Relaxed surfaces of Ba4GeCrS8 (Pmc21)

Miller indices refer to the conventional cell with roughly a = 6.8 Å, b = 12.2 Å, c = 9.0 Å. A slab's termination, or an adsorbate's site, needn't be the most stable one. Unless it was free, the lattice is the bulk crystal's, which may come from another functional.

A (010) slab with H added as an adsorbate (8 Ba, 2 Cr, 2 Ge, 1 H and 16 S atoms, net moment 5 μB), relaxed in r2SCAN with the first 14 atoms held:
29
Lattice="6.8267 0 0 0 9.0319 0 0 0 26.1988" pbc="T T F"
Ba 3.413 4.155 6.873
S 1.798 1.522 7.025
S 5.028 1.522 7.025
S 0 4.679 7.58
S 3.413 7.195 7.577
Ge 0 2.465 7.828
Ba 0 7.983 7.947
Cr 3.413 6.584 9.649
Ba 3.413 1.218 9.928
S 0 1.777 9.97
S 3.413 4.423 9.986
S 1.699 7.487 10.605
S 5.128 7.487 10.605
Ba 0 4.732 10.881
Ba 0.008 0.467 12.859
S 1.663 3.236 13.103
S 5.208 3.272 13.06
Ba 3.329 5.917 13.39
S 3.368 0.034 13.645
Cr 3.466 2.303 14.011
S 6.466 6.566 14.118
Ba 0.063 3.742 15.7
Ge 0.325 7.351 16.048
S 3.64 3.083 16.122
S 0.173 0.502 16.269
S 2.181 6.36 16.551
Ba 3.67 0.078 16.687
S 5.624 6.452 17.567
H 6.446 6.743 18.593

A (010) slab with H added as an adsorbate (8 Ba, 2 Cr, 2 Ge, 1 H and 16 S atoms, net moment 5 μB), relaxed in r2SCAN with the first 14 atoms held:
29
Lattice="6.8267 0 0 0 9.0319 0 0 0 26.1988" pbc="T T F"
Ba 3.413 4.155 6.873
S 1.798 1.522 7.025
S 5.028 1.522 7.025
S 0 4.679 7.58
S 3.413 7.195 7.577
Ge 0 2.465 7.828
Ba 0 7.983 7.947
Cr 3.413 6.584 9.649
Ba 3.413 1.218 9.928
S 0 1.777 9.97
S 3.413 4.423 9.986
S 1.699 7.487 10.605
S 5.128 7.487 10.605
Ba 0 4.732 10.881
Ba 6.79 0.615 12.825
S 1.678 3.36 13.132
Ba 3.481 6.053 13.171
S 5.14 3.319 13.25
S 3.459 0.231 13.512
Cr 3.33 2.375 14.26
S 0.34 6.855 14.253
Ba 0.076 3.852 15.81
S 4.284 6.011 16.24
Ge 6.16 7.096 16.231
S 2.741 2.499 16.432
S 5.867 0.396 16.458
Ba 2.576 8.547 16.494
H 6.303 0.369 17.732
S 0.633 6.459 17.814

A (010) slab with H added as an adsorbate (8 Ba, 2 Cr, 2 Ge, 1 H and 16 S atoms, net moment 5 μB), relaxed in r2SCAN with the first 14 atoms held:
29
Lattice="6.8267 0 0 0 9.0319 0 0 0 26.1988" pbc="T T F"
Ba 3.413 4.155 6.873
S 1.798 1.522 7.025
S 5.028 1.522 7.025
S 0 4.679 7.58
S 3.413 7.195 7.577
Ge 0 2.465 7.828
Ba 0 7.983 7.947
Cr 3.413 6.584 9.649
Ba 3.413 1.218 9.928
S 0 1.777 9.97
S 3.413 4.423 9.986
S 1.699 7.487 10.605
S 5.128 7.487 10.605
Ba 0 4.732 10.881
Ba 0.009 0.455 12.861
S 1.685 3.208 13.086
S 5.23 3.265 13.067
Ba 3.324 5.922 13.375
S 3.36 0.037 13.663
Cr 3.489 2.305 14.022
S 6.462 6.537 14.085
Ba 0.126 3.725 15.696
Ge 0.254 7.331 16.035
S 3.664 3.126 16.123
S 0.121 0.486 16.257
S 2.133 6.371 16.533
Ba 3.624 0.09 16.723
H 4.732 5.858 16.785
S 5.601 6.476 17.615

A (010) slab with H added as an adsorbate (8 Ba, 2 Cr, 2 Ge, 1 H and 16 S atoms, net moment 3 μB), relaxed in r2SCAN with the first 14 atoms held:
29
Lattice="6.8267 0 0 0 9.0319 0 0 0 26.1988" pbc="T T F"
Ba 3.413 4.155 6.873
S 1.798 1.522 7.025
S 5.028 1.522 7.025
S 0 4.679 7.58
S 3.413 7.195 7.577
Ge 0 2.465 7.828
Ba 0 7.983 7.947
Cr 3.413 6.584 9.649
Ba 3.413 1.218 9.928
S 0 1.777 9.97
S 3.413 4.423 9.986
S 1.699 7.487 10.605
S 5.128 7.487 10.605
Ba 0 4.732 10.881
S 1.711 2.748 12.978
S 5.122 2.744 12.967
Ba 0 8.914 13.09
S 6.819 5.916 13.648
S 3.416 8.864 13.84
Ba 3.417 5.69 13.862
Cr 3.419 2 13.965
Ba 0.003 3.705 15.738
S 3.425 2.828 15.951
S 0.006 0.325 16.33
S 1.827 6.148 16.817
S 5.004 6.148 16.83
Ba 3.415 8.805 16.936
Ge 0.005 7.292 17.225
H 0.008 7.581 18.744

A (010) slab with H added as an adsorbate (8 Ba, 2 Cr, 2 Ge, 1 H and 16 S atoms, net moment 3 μB), relaxed in r2SCAN with the first 14 atoms held:
29
Lattice="6.8267 0 0 0 9.0319 0 0 0 26.1988" pbc="T T F"
Ba 3.413 4.155 6.873
S 1.798 1.522 7.025
S 5.028 1.522 7.025
S 0 4.679 7.58
S 3.413 7.195 7.577
Ge 0 2.465 7.828
Ba 0 7.983 7.947
Cr 3.413 6.584 9.649
Ba 3.413 1.218 9.928
S 0 1.777 9.97
S 3.413 4.423 9.986
S 1.699 7.487 10.605
S 5.128 7.487 10.605
Ba 0 4.732 10.881
Ba 6.803 0.191 12.844
S 4.941 2.825 13.02
S 1.727 2.985 13.033
Ba 3.396 5.619 13.612
S 6.802 6.226 13.662
S 3.658 8.778 13.818
Cr 3.292 1.858 14.22
H 1.847 1.255 14.57
Ba 6.771 3.244 15.628
Ge 6.785 6.755 15.837
S 3.508 2.414 16.244
S 6.807 8.937 16.252
S 1.746 5.742 16.589
S 4.975 5.767 16.57
Ba 3.344 8.362 16.876

A (010) slab (8 Ba, 2 Cr, 2 Ge and 16 S atoms, net moment 4 μB), relaxed in r2SCAN with the first 14 atoms held:
28
Lattice="6.8267 0 0 0 9.0319 0 0 0 26.1988" pbc="T T F"
Ba 3.413 4.155 6.873
S 1.798 1.522 7.025
S 5.028 1.522 7.025
S 0 4.679 7.58
S 3.413 7.195 7.577
Ge 0 2.465 7.828
Ba 0 7.983 7.947
Cr 3.413 6.584 9.649
Ba 3.413 1.218 9.928
S 0 1.777 9.97
S 3.413 4.423 9.986
S 1.699 7.487 10.605
S 5.128 7.487 10.605
Ba 0 4.732 10.881
Ba 6.825 0.219 12.819
S 1.698 2.971 13.093
S 5.127 2.971 13.09
S 0.001 6.295 13.728
S 3.412 8.939 13.717
Ba 3.412 5.736 13.765
Cr 3.414 2.068 14.049
Ba 6.824 3.473 15.745
Ge -0.001 6.986 15.869
S 0 0.168 16.12
S 3.416 2.681 16.119
S 1.795 6.04 16.671
S 5.027 6.042 16.668
Ba 3.41 8.674 16.83
